Relaxed structures: P6/mmm NbB2(11-20) on Pmmn Cu3Al(021)

5 cells of NbB2(11-20) on 2 of Cu3Al(021), with [1-10-2] along [100]; the film is strained by −0.7% and −2.4% in the plane and +1.0% along its normal. The learned potential PET-MAD placed the film on the substrate, for up to three pairs of terminations. DFT then relaxed up to 6 Å on each side of the interface, with the rest of the substrate held and the rest of the film rigid, and the same atoms of each slab alone.

The interface (24 Al, 80 B, 72 Cu and 40 Nb atoms), relaxed in r2SCAN+rVV10:
216
Lattice="-8.3503 0 0 -4.1751 -10.3395 0 0 0 38.4" pbc="T T F"
Cu -8.354 -9.569 7.141
Cu -4.178 -9.569 7.141
Cu -8.354 -6.96 7.107
Cu -4.179 -6.96 7.107
Cu -8.352 -4.379 7.117
Cu -4.176 -4.379 7.117
Al -8.354 -1.799 7.063
Al -4.178 -1.799 7.063
Al -10.441 -8.274 7.596
Al -6.266 -8.274 7.596
Cu -10.439 -5.674 7.7
Cu -6.264 -5.674 7.7
Cu -6.265 -3.101 7.684
Cu -2.09 -3.101 7.684
Cu -6.264 -0.514 7.687
Cu -2.089 -0.514 7.687
Al -8.351 -5.672 9.226
Al -4.176 -5.672 9.226
Cu -8.351 -8.268 9.26
Cu -4.176 -8.268 9.26
Cu -8.351 -3.087 9.267
Cu -4.176 -3.087 9.267
Cu -8.35 -0.511 9.257
Cu -4.175 -0.511 9.257
Cu -10.438 -9.541 9.917
Cu -6.263 -9.541 9.917
Cu -10.438 -6.986 9.911
Cu -6.263 -6.986 9.911
Cu -6.262 -4.378 9.931
Cu -2.087 -4.378 9.931
Al -6.263 -1.803 9.921
Al -2.087 -1.803 9.921
Al -8.35 -9.547 11.429
Al -4.175 -9.547 11.429
Cu -8.351 -6.968 11.42
Cu -4.176 -6.968 11.42
Cu -8.35 -4.387 11.42
Cu -4.175 -4.387 11.42
Cu -8.35 -1.802 11.436
Cu -4.175 -1.802 11.436
Cu -10.438 -8.241 12.118
Cu -6.263 -8.241 12.118
Al -10.438 -5.656 12.122
Al -6.263 -5.656 12.122
Cu -6.263 -3.067 12.125
Cu -2.088 -3.067 12.125
Cu -6.263 -0.497 12.128
Cu -2.088 -0.497 12.128
Cu -8.35 -8.294 13.617
Cu -4.175 -8.294 13.617
Cu -8.35 -5.724 13.62
Cu -4.175 -5.724 13.62
Al -8.35 -3.135 13.623
Al -4.175 -3.135 13.623
Cu -8.35 -0.55 13.628
Cu -4.175 -0.55 13.628
Al -10.434 -9.519 14.248
Cu -6.259 -1.816 14.245
Al -6.28 -9.575 14.314
Cu -6.267 -4.46 14.253
Cu -2.08 -4.405 14.324
Cu -2.094 -1.822 14.318
Cu -10.439 -6.964 14.356
Cu -6.255 -7.008 14.36
Cu -4.232 -9.553 15.819
Cu -4.12 -4.446 15.828
Cu -8.319 -1.835 15.815
Cu -8.336 -9.57 15.876
Al -8.346 -7.011 15.885
Al -4.168 -7.004 15.936
Cu -8.371 -4.445 15.871
Cu -4.205 -1.807 15.855
Al -6.244 -3.228 16.282
Cu -6.298 -0.434 16.27
Cu -10.43 -8.324 16.527
Cu -10.408 -5.708 16.518
Cu -6.258 -5.682 16.485
Al -2.025 -3.065 16.519
Cu -2.133 -0.565 16.49
Cu -6.284 -8.293 16.576
Al -8.418 -0.618 17.938
Cu -3.997 -3.037 18.01
Cu -4.023 -5.559 18.149
Cu -6.191 -1.834 18.081
Cu -4.256 -8.417 18.201
Cu -8.247 -5.704 18.159
Cu -8.246 -3.105 18.166
Al -4.167 -0.544 18.183
Cu -8.395 -8.305 18.265
Cu -10.546 -9.761 18.618
Cu -6.324 -9.681 18.6
Al -10.564 -7.152 18.61
Al -6.062 -6.786 18.609
Cu -1.918 -4.364 18.596
Cu -6.068 -4.251 18.618
Cu -1.992 -1.855 19.251
B -9.369 -8.438 20.428
B -4.592 -7.686 20.43
B -3.529 -6.351 20.437
B -7.096 -5.615 20.436
B -9.582 -3.582 20.448
B -8.515 -2.23 20.457
Nb -6.141 -1.857 20.545
B -3.782 -1.488 20.502
B -2.72 -0.129 20.476
Nb -4.451 -10.105 20.574
B -10.439 -9.745 20.62
Nb -9.46 -5.986 20.644
B -6.023 -4.305 20.616
Nb -3.677 -3.932 20.575
Nb -7.002 -8.071 20.655
B -5.164 -8.408 22.041
B -2.949 -5.641 22.034
B -1.845 -4.257 22.045
B -7.958 -1.508 22.028
Nb -8.644 -10.14 22.091
B -6.277 -9.789 22.056
Nb -11.157 -8.04 22.087
B -8.795 -7.715 22.067
B -7.669 -6.337 22.064
Nb -5.306 -6.013 22.091
Nb -7.83 -3.905 22.074
B -5.454 -3.579 22.078
B -4.34 -2.205 22.05
Nb -1.971 -1.857 22.062
B -6.843 -0.134 22.076
Nb -4.473 -10.13 23.647
B -10.468 -9.778 23.643
B -9.345 -8.406 23.63
B -4.613 -7.719 23.631
B -3.499 -6.333 23.63
B -7.123 -5.644 23.629
B -6.005 -4.274 23.643
Nb -3.647 -3.92 23.648
B -9.637 -3.57 23.624
B -8.512 -2.2 23.627
Nb -6.148 -1.857 23.642
B -3.782 -1.512 23.634
B -2.657 -0.142 23.632
Nb -6.979 -8.064 23.66
Nb -9.488 -5.985 23.655
Nb -8.649 -10.126 25.188
B -6.287 -9.783 25.202
B -5.17 -8.407 25.2
Nb -11.155 -8.06 25.192
B -8.791 -7.713 25.202
B -7.678 -6.337 25.202
Nb -5.309 -5.991 25.191
B -2.946 -5.646 25.199
B -1.833 -4.267 25.201
Nb -7.824 -3.92 25.182
B -5.453 -3.58 25.204
B -4.339 -2.201 25.197
Nb -1.97 -1.858 25.195
B -7.957 -1.512 25.196
B -6.842 -0.133 25.204
Nb -4.477 -10.127 26.768
B -10.46 -9.782 26.768
B -9.349 -8.405 26.768
Nb -6.982 -8.059 26.768
B -4.615 -7.714 26.768
B -3.504 -6.337 26.768
Nb -9.487 -5.991 26.768
B -7.12 -5.646 26.768
B -6.009 -4.269 26.768
Nb -3.642 -3.923 26.768
B -9.625 -3.578 26.768
B -8.514 -2.201 26.768
Nb -6.147 -1.855 26.768
B -3.78 -1.511 26.768
B -2.669 -0.133 26.768
Nb -8.652 -10.126 28.322
B -6.285 -9.783 28.321
B -5.175 -8.406 28.321
Nb -11.157 -8.058 28.322
B -8.79 -7.715 28.321
B -7.68 -6.338 28.321
Nb -5.312 -5.99 28.322
B -2.945 -5.647 28.321
B -1.835 -4.27 28.321
Nb -7.817 -3.923 28.322
B -5.45 -3.579 28.321
B -4.34 -2.202 28.321
Nb -1.972 -1.855 28.322
B -7.955 -1.511 28.321
B -6.845 -0.134 28.321
Nb -4.477 -10.127 29.912
B -10.463 -9.785 29.891
B -9.347 -8.403 29.89
Nb -6.982 -8.059 29.912
B -4.618 -7.717 29.891
B -3.502 -6.335 29.89
Nb -9.487 -5.991 29.912
B -7.123 -5.649 29.891
B -6.007 -4.267 29.89
Nb -3.641 -3.923 29.912
B -9.628 -3.582 29.891
B -8.512 -2.199 29.89
Nb -6.147 -1.855 29.912
B -3.783 -1.514 29.891
B -2.667 -0.131 29.89
Nb -8.654 -10.129 31.365
B -6.273 -9.765 31.423
B -5.186 -8.423 31.424
Nb -11.159 -8.061 31.365
B -8.778 -7.697 31.423
B -7.691 -6.355 31.424
Nb -5.314 -5.993 31.365
B -2.933 -5.629 31.423
B -1.846 -4.287 31.424
Nb -7.819 -3.925 31.365
B -5.438 -3.561 31.423
B -4.351 -2.219 31.424
Nb -1.974 -1.857 31.365
B -7.943 -1.493 31.423
B -6.856 -0.152 31.424

The strained slab of P6/mmm NbB2(11-20) alone (80 B and 40 Nb atoms), relaxed in r2SCAN+rVV10:
120
Lattice="-8.3503 0 0 -4.1751 -10.3395 0 0 0 24" pbc="T T F"
B -10.433 -9.77 6.527
B -9.359 -8.433 6.527
B -4.588 -7.702 6.527
B -3.514 -6.365 6.527
B -7.093 -5.634 6.527
B -6.019 -4.297 6.527
B -9.598 -3.566 6.527
B -8.524 -2.229 6.527
B -3.753 -1.498 6.527
B -2.679 -0.162 6.527
Nb -4.468 -10.135 6.611
Nb -6.973 -8.067 6.611
Nb -9.479 -5.999 6.611
Nb -3.633 -3.931 6.611
Nb -6.138 -1.864 6.611
Nb -8.643 -10.135 8.06
B -6.279 -9.792 8.066
B -5.163 -8.41 8.066
Nb -11.149 -8.067 8.06
B -8.784 -7.724 8.066
B -7.668 -6.342 8.066
Nb -5.303 -6 8.06
B -2.939 -5.656 8.066
B -1.823 -4.275 8.066
Nb -7.808 -3.932 8.06
B -5.444 -3.588 8.066
B -4.328 -2.207 8.066
Nb -1.963 -1.864 8.06
B -7.949 -1.52 8.066
B -6.833 -0.139 8.066
B -10.458 -9.786 9.642
B -9.334 -8.417 9.642
B -4.613 -7.718 9.642
B -3.489 -6.349 9.642
B -7.118 -5.65 9.642
B -5.994 -4.281 9.642
B -9.623 -3.582 9.642
B -8.499 -2.213 9.642
B -3.778 -1.514 9.642
B -2.654 -0.145 9.642
Nb -4.468 -10.135 9.659
Nb -6.973 -8.067 9.659
Nb -9.479 -5.999 9.659
Nb -3.633 -3.931 9.659
Nb -6.138 -1.864 9.659
Nb -8.643 -10.135 11.201
B -6.281 -9.79 11.21
B -5.161 -8.413 11.211
Nb -11.149 -8.067 11.201
B -8.786 -7.722 11.21
B -7.666 -6.345 11.211
Nb -5.303 -5.999 11.201
B -2.941 -5.654 11.21
B -1.821 -4.277 11.211
Nb -7.808 -3.931 11.201
B -5.446 -3.586 11.21
B -4.326 -2.209 11.211
Nb -1.963 -1.864 11.201
B -7.951 -1.518 11.21
B -6.831 -0.141 11.211
Nb -4.468 -10.135 12.78
B -10.452 -9.79 12.78
B -9.34 -8.413 12.779
Nb -6.974 -8.067 12.78
B -4.607 -7.722 12.78
B -3.495 -6.345 12.779
Nb -9.479 -5.999 12.78
B -7.112 -5.654 12.78
B -6 -4.277 12.779
Nb -3.634 -3.931 12.78
B -9.617 -3.587 12.78
B -8.505 -2.209 12.779
Nb -6.138 -1.863 12.78
B -3.772 -1.519 12.78
B -2.66 -0.141 12.779
Nb -8.644 -10.134 14.333
B -6.277 -9.791 14.333
B -5.166 -8.414 14.332
Nb -11.149 -8.066 14.333
B -8.782 -7.723 14.333
B -7.671 -6.346 14.332
Nb -5.303 -5.998 14.333
B -2.937 -5.655 14.333
B -1.826 -4.278 14.332
Nb -7.808 -3.931 14.333
B -5.442 -3.587 14.333
B -4.331 -2.21 14.332
Nb -1.963 -1.863 14.333
B -7.947 -1.519 14.333
B -6.836 -0.142 14.332
Nb -4.468 -10.135 15.923
B -10.454 -9.793 15.903
B -9.339 -8.411 15.902
Nb -6.973 -8.067 15.923
B -4.609 -7.725 15.903
B -3.493 -6.343 15.902
Nb -9.478 -5.999 15.923
B -7.114 -5.657 15.903
B -5.998 -4.275 15.902
Nb -3.633 -3.931 15.923
B -9.619 -3.59 15.903
B -8.504 -2.207 15.902
Nb -6.138 -1.863 15.923
B -3.774 -1.522 15.903
B -2.658 -0.139 15.902
Nb -8.645 -10.136 17.377
B -6.265 -9.773 17.435
B -5.178 -8.431 17.436
Nb -11.151 -8.069 17.377
B -8.77 -7.705 17.435
B -7.683 -6.363 17.436
Nb -5.305 -6.001 17.377
B -2.925 -5.637 17.435
B -1.838 -4.295 17.436
Nb -7.81 -3.933 17.377
B -5.43 -3.569 17.435
B -4.343 -2.227 17.436
Nb -1.965 -1.865 17.377
B -7.935 -1.501 17.435
B -6.848 -0.16 17.436
